Relaxed surfaces of Cs3Eu2F9 (P-3m1)

Miller indices refer to the conventional cell with roughly a = 6.4 Å, c = 7.8 Å. A slab's termination, or an adsorbate's site, needn't be the most stable one. Unless it was free, the lattice is the bulk crystal's, which may come from another functional.

A (0001) slab (6 Cs, 4 Eu and 18 F atoms, net moment 24 μB), relaxed in r2SCAN+rVV10 with the first 10 atoms held:
28
Lattice="6.5096 0 0 -3.2548 5.6375 0 0 0 30.6781" pbc="T T F"
Eu 3.255 1.879 12.562
F 1.701 0.982 13.724
F 4.809 0.982 13.724
F 3.255 3.674 13.724
Cs 0 3.758 14.268
Cs 3.255 1.879 16.41
F 0 1.964 16.954
F -1.554 4.656 16.954
F 1.554 4.656 16.954
Eu 0 3.758 18.116
Cs 3.255 1.879 8.429
F 0 1.889 8.814
F -1.619 4.693 8.814
F 1.619 4.693 8.814
Eu 0 3.758 9.84
F 3.255 0.003 11.213
F 1.63 2.817 11.213
F 4.88 2.817 11.213
Cs 0 0 11.29
Cs 0 0 19.388
F -1.625 2.82 19.465
F 1.625 2.82 19.465
F 0 5.635 19.465
Eu 3.255 1.879 20.838
F 1.636 0.944 21.864
F 4.874 0.944 21.864
F 3.255 3.749 21.864
Cs 0 3.758 22.249

A (10-13) slab (15 Cs, 10 Eu and 45 F atoms, net moment 60 μB), relaxed in r2SCAN+rVV10 with the first 30 atoms held:
70
Lattice="6.5096 0 0 3.2548 18.8042 0 0 0 29.8662" pbc="T T F"
F 3.255 17.327 12.469
Cs 6.51 17.327 12.469
Eu 6.51 0.796 12.847
F 6.51 2.917 13.107
F 4.955 10.283 13.119
F 8.064 10.283 13.119
Cs 3.255 3.232 13.559
F 4.882 14.792 13.701
F 8.137 14.792 13.701
Cs 3.255 7.548 13.843
F 1.554 0.496 14.283
F 4.955 0.496 14.283
F 6.51 7.862 14.295
Eu 6.51 9.984 14.555
Cs 3.255 12.257 14.933
F 6.51 12.257 14.933
Eu 6.51 14.53 15.311
F 1.701 5.213 15.583
F 4.809 5.213 15.583
F 6.51 16.651 15.571
Cs 3.255 16.965 16.024
F 4.882 9.721 16.165
F 8.137 9.721 16.165
Cs 6.51 2.478 16.307
F 4.955 14.23 16.748
F 8.064 14.23 16.748
F 3.255 2.792 16.76
Eu 3.255 4.913 17.02
F 3.255 7.186 17.397
Cs 6.51 7.186 17.397
Cs 6.163 3.703 8.032
F 4.794 1.208 8.126
F 1.434 1.523 8.379
F 4.638 6.272 8.66
Cs 3.2 17.725 9.103
Eu 3.201 1.234 9.58
F 6.232 17.914 9.551
F 3.491 3.539 9.684
F 1.025 5.507 9.774
Eu 3.149 5.736 10.073
F 8.173 15.399 10.686
F 4.935 15.247 10.755
F 2.685 7.679 10.893
F 4.88 0.869 11.172
Cs 6.265 7.735 11.219
F 1.772 1.078 11.382
Cs 6.562 12.779 11.549
F 4.136 5.516 11.977
F 3.165 12.902 11.992
Eu 3.262 15.039 12.054
Eu 3.262 9.474 17.812
F 0.882 0.193 17.889
F 3.165 11.611 17.874
Cs 6.562 11.734 18.318
F 5.027 4.631 18.485
Cs 6.265 16.778 18.647
F 1.625 4.84 18.694
F 9.195 16.834 18.974
F 4.935 9.266 19.111
F 1.663 9.114 19.18
Eu 9.659 18.777 19.793
F 4.279 0.202 20.092
F 6.746 2.17 20.183
Eu 6.455 4.475 20.286
F 6.232 6.599 20.315
Cs 3.2 6.789 20.763
F 4.638 18.242 21.207
F 4.689 4.186 21.487
F 1.539 4.501 21.74
Cs 2.908 2.006 21.834

A (10-11) slab (9 Cs, 6 Eu and 27 F atoms, net moment 36 μB), relaxed in r2SCAN+rVV10 with the first 16 atoms held:
42
Lattice="6.5096 0 0 3.2548 9.9673 0 0 0 30.3274" pbc="T T F"
F 4.882 5.184 12.839
F 8.137 5.184 12.839
F 6.51 7.725 13.545
Cs 3.255 8.222 13.783
Eu 6.51 5.753 14.368
F 1.554 0.978 14.562
F 4.955 0.978 14.562
Cs 3.255 3.59 15.164
F 6.51 3.59 15.164
F 4.955 6.203 15.765
F 8.064 6.203 15.765
Eu 6.51 1.428 15.959
Cs 6.51 8.925 16.544
F 3.255 9.422 16.782
F 1.627 1.996 17.488
F 4.882 1.996 17.488
F 8.361 8.41 8.029
Cs 6.736 6.036 8.849
F 0.394 0.986 9.169
F 5.42 8.51 9.375
Cs 3.431 1.241 9.517
Eu 3.299 8.871 9.513
F 1.781 3.895 9.949
F 4.887 4.067 9.977
F 3.073 6.74 10.316
Eu 3.277 4.685 11.296
F 8.931 9.556 11.349
Cs 6.532 2.333 12.013
F 3.307 2.711 12.177
F 3.307 4.469 18.15
Cs 6.532 4.848 18.314
Eu 3.277 2.495 19.031
F 5.676 7.592 18.978
F 3.073 0.441 20.011
F 4.887 3.114 20.35
F 1.781 3.285 20.378
Cs 3.431 5.939 20.81
Eu 6.553 8.277 20.815
F 8.675 8.637 20.953
F 6.904 6.194 21.158
Cs 6.736 1.144 21.478
F 5.106 8.738 22.298
